Relaxed structures from a DFT study of Ti on Si's site at the C core of the basal 30° Shockley partial in SiC (P63mc)

They can include metastable forms and reference structures, such as a clean host or a free molecule. Learned potentials proposed many of the starting structures, and made any amorphous part.

The defect in the dipole's cell (C448Si447Ti), relaxed in r2SCAN:
896
Lattice="19.1785 -20.1684 -0.681 18.2296 20.1684 0.7312 0 0 12.3107" pbc="T T T"
Si 17.149 0.31 0.036
Si 20.819 -2.199 0.136
C 15.399 -0.332 0.092
Si 11.86 0.259 0.054
C 17.267 -17.957 0.189
Si 20.829 -17.332 0.19
C 20.883 -15.442 0.246
C 20.897 -5.353 0.244
Si 19.106 -4.729 0.231
C 19.053 -2.834 0.162
C 24.432 -2.8 0.187
Si 15.493 -2.221 0.196
Si 26.209 -2.137 0.198
C 15.551 -15.434 0.284
Si 19.11 -14.808 0.258
C 19.139 -12.913 0.29
C 24.498 -12.925 0.313
Si 15.584 -12.288 0.325
Si 20.923 -12.289 0.291
C 15.592 -10.404 0.325
C 20.931 -10.397 0.303
Si 17.369 -9.772 0.302
Si 22.713 -9.762 0.324
C 17.362 -7.879 0.285
C 22.706 -7.86 0.318
Si 15.583 -7.262 0.299
Si 20.918 -7.244 0.285
C 15.563 -5.376 0.273
Si 13.783 -4.758 0.311
Si 24.473 -4.696 0.28
C 13.743 -2.866 0.275
Si 10.246 -2.322 0.331
C 13.805 -12.904 0.364
C 10.257 -10.391 0.427
C 26.286 -10.399 0.384
Si 12.037 -9.775 0.375
C 12.033 -7.893 0.356
Si 10.253 -7.287 0.416
Si 26.284 -7.21 0.393
C 10.249 -5.415 0.419
C 26.281 -5.299 0.36
Si 28.07 -9.766 0.453
C 28.066 -7.854 0.479
Si 8.477 -4.788 0.491
Si 29.895 -4.698 0.544
C 8.482 -2.91 0.525
Si 8.633 0.223 0.547
C 31.673 -5.35 0.597
C 29.94 -2.801 0.604
Si 4.995 -2.225 0.642
C 3.217 -2.846 0.66
Si 31.753 -2.191 0.689
C 5.069 -0.33 0.737
C 31.879 -0.297 0.835
Si 3.32 0.312 0.769
Si 35.419 0.321 0.835
Si 30.142 0.344 0.91
C 8.746 2.058 0.874
C 3.417 2.202 0.865
Si 7.015 2.778 0.909
C 30.202 2.243 1.025
Si 33.738 2.845 0.96
C 7.083 4.683 0.994
Si 5.298 5.339 0.961
Si 7.107 7.867 1.039
Si 28.48 2.972 1.143
Si 10.701 5.312 1.124
Si 32.016 5.375 1.069
C 10.694 7.225 1.121
C 28.491 4.827 1.164
Si 26.711 5.42 1.242
C 26.709 7.297 1.232
Si 12.476 7.858 1.21
Si 28.488 7.904 1.173
C 12.466 9.757 1.219
Si 24.927 10.398 1.227
C 24.928 12.279 1.221
Si 12.473 12.924 1.25
C 25 2.252 1.317
C 12.501 4.685 1.27
C 23.184 4.753 1.325
Si 16.081 5.35 1.335
Si 21.406 5.372 1.346
C 16.054 7.246 1.289
C 21.385 7.264 1.312
Si 17.83 7.876 1.308
Si 23.155 7.896 1.286
C 17.819 9.765 1.294
C 23.15 9.776 1.266
Si 14.25 10.392 1.265
Si 19.597 10.399 1.293
C 14.254 12.292 1.283
C 19.603 12.292 1.299
Si 17.828 12.915 1.308
Si 23.158 12.907 1.268
C 17.852 14.805 1.338
C 23.172 14.789 1.297
Si 16.08 15.439 1.338
Si 21.408 15.43 1.333
Si 25.075 0.353 1.439
C 14.361 2.188 1.427
C 19.711 2.215 1.432
Si 12.551 2.785 1.371
Si 17.924 2.837 1.432
Si 23.226 2.865 1.374
C 17.869 4.726 1.364
C 16.131 17.334 1.398
Si 17.92 17.964 1.414
C 23.344 -0.297 1.529
Si 19.81 0.32 1.539
C 18 19.859 1.491
C 18.062 -0.322 1.579
Si 14.457 0.295 1.605
C 19.927 -17.959 1.716
Si 18.163 -17.329 1.736
C 16.395 -2.847 1.735
C 21.731 -2.822 1.698
Si 18.152 -2.211 1.689
Si 23.502 -2.181 1.691
C 12.668 -0.36 1.696
C 18.213 -15.439 1.792
Si 16.444 -14.805 1.823
Si 21.788 -14.814 1.795
C 21.816 -12.915 1.827
Si 18.25 -12.29 1.834
Si 23.604 -12.292 1.85
C 18.259 -10.401 1.84
Si 20.038 -9.767 1.838
C 14.695 -7.881 1.847
C 20.03 -7.871 1.825
Si 18.248 -7.253 1.817
C 18.226 -5.365 1.782
C 23.582 -5.334 1.821
Si 16.442 -4.74 1.794
Si 21.782 -4.718 1.777
C 27.207 -2.721 1.817
Si 12.83 -2.24 1.807
C 16.47 -12.913 1.854
Si 12.923 -12.275 1.914
C 12.927 -10.398 1.906
C 23.609 -10.395 1.869
Si 14.702 -9.772 1.867
Si 25.392 -9.757 1.914
C 25.387 -7.846 1.921
Si 12.913 -7.267 1.883
Si 23.597 -7.229 1.862
C 12.894 -5.381 1.867
Si 11.113 -4.76 1.941
Si 27.191 -4.654 1.905
C 11.066 -2.834 1.946
Si 9.364 -9.775 1.974
C 9.362 -7.899 1.961
Si 7.589 -7.277 2.02
Si 28.965 -7.223 2.035
C 7.597 -5.402 2.041
C 28.975 -5.317 2.052
Si 5.836 -4.753 2.101
Si 7.661 -2.265 2.108
Si 29.052 -2.159 2.144
Si 32.581 -4.722 2.16
C 5.872 -2.86 2.156
C 32.631 -2.825 2.227
Si 2.345 -2.209 2.211
C 7.819 -0.376 2.177
Si 34.43 -2.201 2.265
C 2.416 -0.314 2.287
Si 0.664 0.319 2.311
Si 6.019 0.284 2.266
Si 27.636 0.55 2.348
C 34.519 -0.306 2.363
Si 32.761 0.329 2.401
C 6.113 2.173 2.433
Si 4.334 2.819 2.423
C 29.274 -0.293 2.455
C 32.844 2.22 2.494
Ti 9.823 2.713 2.54
C 4.39 4.714 2.485
Si 31.092 2.861 2.566
C 9.788 4.747 2.648
C 31.125 4.75 2.614
Si 7.989 5.326 2.561
C 7.998 7.237 2.584
C 27.621 2.369 2.706
Si 29.37 5.419 2.695
C 29.376 7.296 2.703
Si 9.793 7.85 2.657
C 9.787 9.757 2.682
Si 11.57 10.395 2.749
Si 25.853 2.918 2.826
C 25.828 4.791 2.799
Si 13.401 5.332 2.812
Si 24.055 5.397 2.847
C 13.377 7.234 2.766
C 24.044 7.282 2.822
Si 15.157 7.867 2.816
Si 20.495 7.884 2.849
Si 25.818 7.903 2.778
C 15.145 9.76 2.81
C 20.486 9.77 2.831
C 25.815 9.777 2.758
Si 16.927 10.395 2.831
Si 22.262 10.402 2.809
C 11.569 12.302 2.774
C 16.932 12.292 2.842
C 22.267 12.289 2.81
Si 15.153 12.916 2.831
Si 20.495 12.914 2.838
C 22.359 2.23 2.933
C 15.196 4.713 2.876
C 20.53 4.736 2.897
Si 18.748 5.361 2.895
C 18.723 7.255 2.854
C 15.178 14.809 2.862
C 20.516 14.801 2.867
Si 18.748 15.435 2.886
C 18.793 17.329 2.942
C 26.055 -0.247 2.992
Si 22.448 0.335 3.049
C 11.742 2.103 2.952
C 17.048 2.205 2.982
Si 15.252 2.823 2.963
Si 20.58 2.847 2.957
C 15.408 -0.335 3.138
C 20.702 -0.311 3.097
Si 17.155 0.31 3.094
C 19.051 -2.834 3.242
Si 20.816 -2.199 3.216
C 17.267 -17.957 3.266
Si 20.831 -17.333 3.267
C 20.885 -15.442 3.324
Si 19.111 -14.809 3.335
C 15.564 -5.377 3.347
C 20.896 -5.353 3.323
Si 19.105 -4.729 3.31
C 13.745 -2.87 3.333
C 24.449 -2.787 3.263
Si 15.494 -2.223 3.261
Si 26.237 -2.117 3.282
Si 11.829 0.243 3.313
C 15.551 -15.434 3.361
C 13.806 -12.904 3.441
C 19.139 -12.913 3.368
C 24.496 -12.921 3.391
Si 15.584 -12.288 3.401
Si 20.923 -12.289 3.368
C 15.592 -10.404 3.4
C 20.931 -10.398 3.38
Si 17.369 -9.772 3.379
Si 22.713 -9.763 3.402
C 12.033 -7.893 3.433
C 17.362 -7.879 3.361
C 22.705 -7.862 3.396
Si 15.583 -7.262 3.377
Si 20.918 -7.244 3.363
C 26.283 -5.299 3.436
Si 13.784 -4.76 3.384
Si 24.479 -4.689 3.357
C 10.256 -10.39 3.505
C 26.286 -10.399 3.464
Si 12.037 -9.775 3.451
Si 28.07 -9.765 3.53
Si 10.253 -7.288 3.484
Si 26.285 -7.21 3.47
C 10.248 -5.417 3.49
C 28.067 -7.853 3.556
Si 8.477 -4.792 3.58
Si 29.893 -4.699 3.627
C 8.476 -2.917 3.638
Si 10.232 -2.316 3.593
C 31.672 -5.35 3.675
C 3.218 -2.845 3.732
C 29.935 -2.803 3.694
Si 4.997 -2.223 3.712
Si 31.748 -2.187 3.774
C 5.078 -0.328 3.783
Si 3.325 0.311 3.827
Si 8.595 0.253 3.819
C 31.859 -0.293 3.932
Si 35.421 0.321 3.913
C 3.421 2.201 3.942
Si 30.102 0.352 4.005
Si 7.024 2.81 4.01
Si 33.738 2.846 4.037
Si 5.294 5.346 4.042
C 8.79 2.134 4.114
C 30.204 2.24 4.109
C 7.076 4.701 4.074
Si 32.017 5.375 4.146
Si 7.107 7.867 4.119
C 10.227 -0.503 4.155
Si 28.475 2.928 4.229
C 28.486 4.803 4.245
Si 10.711 5.317 4.212
C 10.699 7.229 4.212
C 12.514 4.692 4.345
Si 26.713 5.415 4.32
C 26.71 7.295 4.31
Si 12.478 7.861 4.291
Si 28.487 7.907 4.251
C 12.468 9.759 4.297
C 23.15 9.776 4.343
Si 14.251 10.393 4.342
Si 24.927 10.399 4.304
C 24.929 12.281 4.298
Si 12.473 12.924 4.327
Si 23.158 12.908 4.343
C 25 2.262 4.391
Si 23.226 2.866 4.449
C 17.868 4.725 4.443
C 23.183 4.754 4.402
Si 16.08 5.349 4.415
Si 21.406 5.373 4.423
C 16.054 7.246 4.367
C 21.385 7.265 4.39
Si 17.83 7.876 4.386
Si 23.155 7.896 4.363
C 17.819 9.765 4.372
Si 19.597 10.399 4.371
C 14.254 12.293 4.361
C 19.603 12.292 4.377
Si 17.828 12.915 4.386
C 17.852 14.805 4.416
C 23.173 14.791 4.37
Si 16.081 15.438 4.415
Si 21.409 15.43 4.409
Si 25.114 0.37 4.499
C 14.395 2.192 4.522
C 19.709 2.215 4.512
Si 12.586 2.795 4.457
Si 17.923 2.835 4.513
C 16.132 17.333 4.475
Si 17.921 17.963 4.491
C 23.364 -0.289 4.589
Si 19.801 0.32 4.619
C 18.001 19.859 4.57
C 18.045 -0.32 4.661
Si 14.551 0.296 4.676
C 19.929 -17.96 4.793
Si 18.164 -17.33 4.814
C 16.385 -2.843 4.814
C 21.735 -2.82 4.772
Si 18.145 -2.209 4.768
Si 23.507 -2.174 4.764
C 12.864 -0.378 4.767
C 18.213 -15.44 4.869
Si 16.444 -14.805 4.901
Si 21.786 -14.811 4.874
C 16.469 -12.912 4.932
C 21.815 -12.913 4.906
Si 18.25 -12.29 4.912
Si 23.604 -12.292 4.929
C 18.258 -10.401 4.917
C 23.609 -10.395 4.948
Si 14.707 -9.777 4.944
Si 20.037 -9.768 4.916
C 14.706 -7.894 4.925
C 20.029 -7.871 4.903
Si 18.246 -7.253 4.895
Si 23.597 -7.229 4.938
C 12.929 -5.419 4.945
C 18.223 -5.364 4.86
C 23.583 -5.334 4.895
Si 16.437 -4.738 4.873
Si 21.784 -4.716 4.853
C 27.198 -2.731 4.898
Si 12.88 -2.267 4.886
Si 12.924 -12.274 4.991
C 12.928 -10.397 4.984
Si 25.393 -9.757 4.993
C 9.365 -7.891 5.039
C 25.388 -7.845 4.999
Si 12.93 -7.287 4.961
Si 11.155 -4.838 5.016
Si 27.188 -4.657 4.983
C 11.17 -3.008 5.017
Si 9.366 -9.771 5.052
Si 7.588 -7.279 5.099
Si 28.965 -7.224 5.113
C 7.59 -5.406 5.121
C 28.973 -5.321 5.131
Si 5.828 -4.757 5.179
Si 32.583 -4.723 5.237
C 5.842 -2.871 5.236
Si 7.601 -2.254 5.19
Si 29.022 -2.147 5.223
C 32.636 -2.828 5.303
Si 2.352 -2.209 5.288
Si 34.432 -2.201 5.341
C 7.615 -0.359 5.28
C 2.434 -0.314 5.363
C 34.525 -0.306 5.438
Si 0.672 0.317 5.388
Si 5.927 0.303 5.356
C 29.161 -0.262 5.515
Si 32.773 0.331 5.469
C 6.093 2.19 5.515
Si 4.326 2.832 5.503
C 32.847 2.221 5.572
Si 31.095 2.864 5.64
C 4.384 4.721 5.563
Si 8.004 5.314 5.635
Si 9.819 2.751 5.683
C 9.802 4.661 5.708
C 31.126 4.752 5.691
C 8.009 7.226 5.662
Si 9.795 7.856 5.736
C 27.591 2.373 5.779
Si 29.371 5.421 5.764
C 13.379 7.233 5.847
C 29.377 7.297 5.778
C 9.787 9.76 5.761
C 25.816 9.779 5.835
Si 11.57 10.395 5.827
C 10.248 -0.513 5.894
Si 25.838 2.929 5.901
C 25.823 4.798 5.879
Si 13.402 5.331 5.892
Si 24.052 5.4 5.925
C 18.723 7.255 5.932
C 24.043 7.284 5.9
Si 15.157 7.867 5.895
Si 20.495 7.884 5.926
Si 25.818 7.904 5.854
C 15.145 9.76 5.888
C 20.487 9.77 5.908
Si 16.927 10.395 5.909
Si 22.263 10.402 5.887
C 11.57 12.302 5.852
C 16.932 12.291 5.92
C 22.268 12.291 5.887
Si 15.153 12.916 5.909
Si 20.496 12.915 5.915
C 15.179 14.807 5.939
C 20.517 14.802 5.945
C 25.948 -0.285 6.047
C 11.653 2.153 5.969
C 22.363 2.23 6.01
Si 15.257 2.825 6.05
Si 20.583 2.847 6.035
C 15.198 4.715 5.96
C 20.531 4.736 5.975
Si 18.749 5.361 5.973
Si 18.749 15.436 5.963
C 18.796 17.331 6.02
Si 22.46 0.335 6.117
Si 27.59 0.554 6.142
C 17.051 2.206 6.07
C 20.71 -0.311 6.17
Si 11.875 0.262 6.209
Si 17.153 0.311 6.195
C 17.266 -17.957 6.344
Si 20.83 -17.333 6.346
C 19.053 -2.834 6.317
C 24.432 -2.8 6.342
Si 20.819 -2.199 6.292
C 15.404 -0.332 6.253
C 15.55 -15.434 6.44
C 20.884 -15.442 6.402
Si 19.11 -14.809 6.414
C 19.139 -12.913 6.445
Si 20.923 -12.289 6.446
C 17.362 -7.879 6.441
Si 20.918 -7.244 6.44
C 15.564 -5.377 6.429
C 20.897 -5.353 6.399
Si 19.106 -4.729 6.387
Si 24.473 -4.695 6.435
C 13.746 -2.867 6.436
Si 15.495 -2.221 6.354
Si 26.209 -2.137 6.353
C 13.805 -12.904 6.519
C 24.501 -12.926 6.468
Si 15.584 -12.288 6.48
C 15.592 -10.404 6.48
C 20.931 -10.398 6.458
C 26.287 -10.402 6.541
Si 12.037 -9.775 6.531
Si 17.369 -9.772 6.458
Si 22.713 -9.762 6.479
C 12.033 -7.893 6.511
C 22.706 -7.86 6.474
Si 15.583 -7.262 6.455
Si 26.284 -7.21 6.549
C 26.28 -5.298 6.515
Si 13.784 -4.758 6.469
Si 10.251 -2.318 6.488
C 10.257 -10.391 6.582
Si 28.07 -9.765 6.609
C 28.066 -7.854 6.634
Si 10.253 -7.286 6.571
C 10.249 -5.414 6.574
Si 8.479 -4.786 6.646
Si 29.895 -4.698 6.699
C 8.487 -2.907 6.682
Si 8.668 0.251 6.731
C 31.673 -5.35 6.752
C 3.218 -2.845 6.815
C 29.939 -2.801 6.759
Si 4.996 -2.223 6.798
Si 31.753 -2.191 6.845
C 5.071 -0.328 6.892
Si 3.321 0.312 6.924
C 31.879 -0.297 6.991
Si 35.418 0.321 6.99
C 3.419 2.202 7.021
Si 30.142 0.344 7.065
C 8.853 2.117 7.132
Si 7.05 2.788 7.081
Si 33.737 2.845 7.115
C 7.09 4.686 7.148
Si 5.301 5.338 7.117
C 30.202 2.242 7.18
Si 32.016 5.375 7.224
Si 7.111 7.862 7.196
Si 28.48 2.971 7.298
C 28.491 4.827 7.319
Si 10.702 5.301 7.284
C 10.692 7.215 7.284
Si 28.488 7.904 7.328
C 12.502 4.686 7.423
Si 26.71 5.42 7.397
C 16.056 7.248 7.446
C 26.709 7.297 7.388
Si 12.475 7.856 7.367
Si 23.155 7.896 7.441
C 12.465 9.756 7.375
C 23.15 9.776 7.421
Si 14.25 10.391 7.42
Si 19.598 10.399 7.449
Si 24.927 10.398 7.382
C 14.253 12.292 7.438
C 24.928 12.279 7.376
Si 12.472 12.924 7.405
Si 23.158 12.907 7.423
C 25 2.252 7.472
Si 12.533 2.787 7.523
Si 23.226 2.865 7.53
C 17.87 4.727 7.522
C 23.184 4.753 7.48
Si 16.082 5.352 7.493
Si 21.407 5.373 7.502
C 21.385 7.265 7.467
Si 17.831 7.877 7.464
C 17.819 9.766 7.45
C 19.603 12.292 7.454
Si 17.828 12.915 7.463
C 17.852 14.805 7.493
C 23.173 14.79 7.452
Si 16.08 15.438 7.493
Si 21.409 15.43 7.488
Si 25.075 0.353 7.594
C 14.349 2.19 7.59
C 19.713 2.216 7.59
Si 17.927 2.838 7.593
C 16.13 17.334 7.553
Si 17.92 17.963 7.569
C 17.999 19.859 7.645
C 18.064 -0.322 7.738
C 23.344 -0.297 7.684
Si 19.811 0.32 7.696
Si 18.153 -2.211 7.846
Si 23.502 -2.181 7.847
Si 14.457 0.298 7.764
C 19.924 -17.959 7.869
Si 18.162 -17.329 7.891
C 18.212 -15.439 7.947
Si 21.789 -14.815 7.95
C 18.226 -5.365 7.938
Si 21.782 -4.718 7.932
C 16.396 -2.847 7.892
C 21.731 -2.822 7.853
C 12.667 -0.353 7.855
Si 16.444 -14.805 7.978
C 16.469 -12.913 8.009
C 21.817 -12.916 7.983
Si 18.25 -12.29 7.989
Si 23.605 -12.293 8.005
C 18.259 -10.401 7.995
C 23.609 -10.396 8.024
Si 14.702 -9.772 8.022
Si 20.038 -9.767 7.994
C 14.695 -7.881 8.003
C 20.03 -7.871 7.981
Si 12.913 -7.267 8.039
Si 18.248 -7.253 7.973
Si 23.597 -7.23 8.017
C 12.895 -5.381 8.023
C 23.582 -5.334 7.976
Si 16.442 -4.74 7.95
C 27.207 -2.72 7.972
Si 12.83 -2.236 7.965
Si 12.923 -12.275 8.069
C 12.927 -10.398 8.061
Si 9.364 -9.775 8.129
Si 25.393 -9.759 8.07
C 9.362 -7.9 8.116
C 25.387 -7.847 8.077
Si 11.114 -4.76 8.097
Si 27.191 -4.653 8.06
C 11.068 -2.833 8.102
Si 7.589 -7.278 8.175
Si 28.965 -7.222 8.191
C 7.597 -5.403 8.195
C 28.976 -5.317 8.207
Si 5.837 -4.752 8.255
Si 32.581 -4.722 8.315
C 5.874 -2.858 8.311
Si 7.664 -2.261 8.262
Si 29.052 -2.159 8.3
C 7.824 -0.369 8.332
C 32.631 -2.825 8.382
Si 2.344 -2.21 8.365
Si 34.43 -2.201 8.42
C 2.414 -0.315 8.439
Si 6.021 0.285 8.42
C 34.519 -0.306 8.518
Si 0.662 0.318 8.465
Si 27.636 0.55 8.503
C 29.274 -0.293 8.61
Si 32.761 0.33 8.556
C 6.121 2.173 8.585
C 32.844 2.219 8.65
Si 4.338 2.819 8.576
C 4.392 4.713 8.639
Si 31.091 2.861 8.721
Si 8 5.309 8.713
C 8.008 7.222 8.74
Si 9.782 2.728 8.762
C 9.792 4.646 8.783
C 31.124 4.75 8.77
Si 29.37 5.418 8.85
Si 9.792 7.851 8.811
C 9.787 9.757 8.838
C 27.621 2.369 8.861
C 13.377 7.232 8.922
C 29.376 7.296 8.859
Si 25.818 7.903 8.933
C 25.815 9.777 8.913
Si 11.569 10.394 8.904
C 11.569 12.301 8.929
Si 25.853 2.918 8.982
C 15.194 4.714 9.032
C 25.828 4.791 8.955
Si 13.398 5.33 8.964
Si 24.056 5.397 9.002
C 18.723 7.256 9.01
C 24.044 7.282 8.978
Si 15.156 7.867 8.972
Si 20.495 7.885 9.004
C 15.145 9.76 8.965
C 20.487 9.77 8.986
Si 16.926 10.395 8.986
Si 22.263 10.402 8.965
C 16.932 12.291 8.998
C 22.267 12.29 8.964
Si 15.153 12.916 8.987
Si 20.495 12.914 8.993
C 15.178 14.808 9.017
C 20.515 14.801 9.022
Si 18.748 15.435 9.041
C 26.056 -0.247 9.147
C 11.609 2.136 9.062
C 17.042 2.206 9.139
C 22.36 2.23 9.089
Si 15.242 2.824 9.117
Si 20.582 2.848 9.113
C 20.531 4.736 9.053
Si 18.749 5.362 9.052
C 18.792 17.329 9.097
Si 22.449 0.335 9.205
C 15.406 -0.334 9.295
C 20.703 -0.312 9.253
Si 17.153 0.31 9.251
C 17.267 -17.957 9.421
Si 20.828 -17.333 9.419
C 19.052 -2.834 9.398
C 24.449 -2.787 9.419
Si 15.493 -2.223 9.418
Si 20.817 -2.199 9.372
Si 26.237 -2.117 9.437
C 15.551 -15.434 9.517
C 20.884 -15.442 9.478
Si 19.11 -14.809 9.49
C 19.139 -12.913 9.523
C 24.498 -12.923 9.546
Si 20.923 -12.289 9.523
C 20.931 -10.398 9.535
Si 17.369 -9.772 9.534
C 17.362 -7.879 9.517
Si 15.583 -7.262 9.532
Si 20.918 -7.244 9.518
C 15.564 -5.377 9.503
C 20.896 -5.354 9.478
Si 13.783 -4.759 9.54
Si 19.105 -4.729 9.466
Si 24.479 -4.689 9.512
C 13.744 -2.867 9.49
Si 11.793 0.253 9.454
C 13.806 -12.904 9.597
Si 15.584 -12.288 9.556
C 15.592 -10.404 9.555
C 26.287 -10.402 9.618
Si 12.037 -9.775 9.607
Si 22.713 -9.763 9.557
C 12.033 -7.894 9.589
C 22.705 -7.862 9.552
Si 10.253 -7.289 9.639
Si 26.285 -7.21 9.625
C 10.248 -5.418 9.644
C 26.283 -5.298 9.591
C 10.256 -10.39 9.66
Si 28.07 -9.766 9.685
C 28.066 -7.854 9.711
Si 8.476 -4.795 9.734
Si 10.228 -2.32 9.747
C 31.672 -5.35 9.831
Si 29.893 -4.699 9.782
C 8.474 -2.923 9.79
C 29.936 -2.803 9.849
C 3.216 -2.846 9.886
Si 4.995 -2.224 9.866
Si 31.748 -2.187 9.929
C 5.072 -0.329 9.932
Si 3.321 0.311 9.979
Si 8.589 0.255 9.976
C 31.86 -0.293 10.087
Si 35.421 0.321 10.068
C 3.415 2.201 10.09
Si 30.102 0.352 10.161
C 8.804 2.134 10.21
Si 7.026 2.8 10.164
Si 33.737 2.846 10.192
C 7.079 4.694 10.228
Si 5.296 5.343 10.195
C 10.215 -0.51 10.308
C 30.205 2.24 10.265
Si 32.017 5.375 10.302
Si 7.11 7.861 10.274
Si 28.475 2.928 10.385
C 28.486 4.803 10.4
Si 10.698 5.296 10.357
C 10.69 7.212 10.359
Si 12.474 7.853 10.444
Si 28.487 7.906 10.406
C 25 2.261 10.547
C 12.502 4.688 10.496
Si 26.713 5.415 10.475
C 16.054 7.246 10.522
C 21.385 7.265 10.545
C 26.71 7.295 10.465
Si 17.83 7.876 10.542
Si 23.155 7.897 10.518
C 12.465 9.754 10.453
C 17.819 9.765 10.527
C 23.15 9.776 10.498
Si 14.249 10.39 10.498
Si 19.597 10.399 10.526
Si 24.927 10.399 10.459
C 14.253 12.291 10.516
C 19.603 12.292 10.532
C 24.929 12.28 10.453
Si 12.472 12.924 10.483
Si 17.828 12.915 10.541
Si 23.158 12.907 10.498
C 23.172 14.79 10.524
Si 12.534 2.797 10.596
Si 23.227 2.866 10.605
C 17.868 4.725 10.598
C 23.184 4.754 10.557
Si 16.079 5.349 10.569
Si 21.407 5.373 10.579
C 17.852 14.804 10.571
Si 16.081 15.438 10.571
Si 21.408 15.43 10.563
C 16.131 17.333 10.631
Si 17.921 17.963 10.647
C 23.365 -0.289 10.745
Si 25.114 0.37 10.655
C 14.356 2.191 10.662
C 19.709 2.215 10.666
Si 17.921 2.835 10.667
C 18 19.859 10.725
C 18.045 -0.321 10.816
Si 14.537 0.296 10.826
Si 19.8 0.319 10.774
C 19.929 -17.96 10.948
C 21.735 -2.82 10.928
Si 18.145 -2.21 10.923
Si 23.507 -2.174 10.919
C 12.845 -0.366 10.913
Si 18.164 -17.33 10.969
C 18.213 -15.44 11.024
Si 21.785 -14.81 11.028
C 18.223 -5.364 11.015
Si 16.437 -4.738 11.028
Si 21.785 -4.716 11.009
C 16.385 -2.844 10.969
Si 12.873 -2.262 11.038
Si 16.444 -14.805 11.056
C 16.469 -12.912 11.087
C 21.814 -12.913 11.06
Si 12.924 -12.274 11.146
Si 18.25 -12.289 11.067
Si 23.603 -12.293 11.083
C 12.928 -10.397 11.139
C 18.258 -10.401 11.073
C 23.609 -10.395 11.102
Si 14.707 -9.777 11.1
Si 20.037 -9.768 11.071
Si 25.392 -9.757 11.147
C 14.706 -7.894 11.08
C 20.029 -7.872 11.059
Si 12.93 -7.288 11.116
Si 18.246 -7.253 11.051
Si 23.597 -7.229 11.093
C 12.928 -5.42 11.099
C 23.583 -5.334 11.05
Si 27.189 -4.657 11.138
C 27.198 -2.731 11.054
Si 9.366 -9.772 11.208
C 9.365 -7.892 11.194
C 25.388 -7.845 11.153
Si 11.154 -4.84 11.171
C 11.167 -3.011 11.171
Si 7.588 -7.28 11.254
Si 28.965 -7.224 11.269
C 7.588 -5.408 11.276
C 28.973 -5.321 11.286
Si 5.825 -4.76 11.334
Si 7.594 -2.264 11.338
Si 32.583 -4.723 11.392
C 5.837 -2.876 11.389
Si 2.352 -2.21 11.443
Si 29.022 -2.147 11.379
C 7.596 -0.38 11.416
C 32.636 -2.828 11.458
Si 34.433 -2.201 11.496
C 2.434 -0.314 11.517
Si 0.671 0.317 11.543
Si 5.916 0.298 11.505
C 34.526 -0.306 11.593
Si 32.773 0.331 11.625
C 29.161 -0.262 11.671
C 6.071 2.186 11.654
C 32.847 2.221 11.727
Si 4.316 2.831 11.65
C 4.382 4.721 11.717
Si 9.774 2.729 11.818
Si 31.096 2.864 11.795
C 31.126 4.752 11.846
Si 7.997 5.31 11.792
C 8.007 7.223 11.819
C 27.592 2.373 11.934
C 9.792 4.648 11.862
Si 29.371 5.421 11.919
C 29.377 7.297 11.933
Si 9.792 7.854 11.886
C 9.786 9.759 11.914
C 10.234 -0.52 12.045
C 25.823 4.798 12.034
Si 13.396 5.327 12.044
C 13.376 7.229 12
Si 15.156 7.866 12.049
Si 25.818 7.904 12.01
C 15.144 9.759 12.043
C 25.816 9.779 11.991
Si 11.569 10.394 11.981
Si 22.263 10.402 12.042
C 11.569 12.301 12.007
C 22.268 12.291 12.042
C 11.626 2.152 12.136
Si 25.838 2.929 12.056
C 15.193 4.713 12.111
C 20.531 4.736 12.13
Si 18.749 5.361 12.128
Si 24.052 5.401 12.08
C 18.723 7.255 12.087
C 24.043 7.284 12.055
Si 20.495 7.884 12.082
C 20.487 9.77 12.064
Si 16.926 10.394 12.064
C 16.932 12.291 12.076
Si 15.153 12.915 12.064
Si 20.496 12.915 12.071
C 15.179 14.807 12.094
C 20.517 14.802 12.1
Si 18.749 15.436 12.118
C 25.948 -0.285 12.203
C 17.043 2.205 12.217
C 22.363 2.23 12.165
Si 15.246 2.823 12.191
Si 20.582 2.847 12.189
C 18.796 17.331 12.175
C 20.71 -0.312 12.325
Si 22.46 0.335 12.272
Si 27.59 0.554 12.298
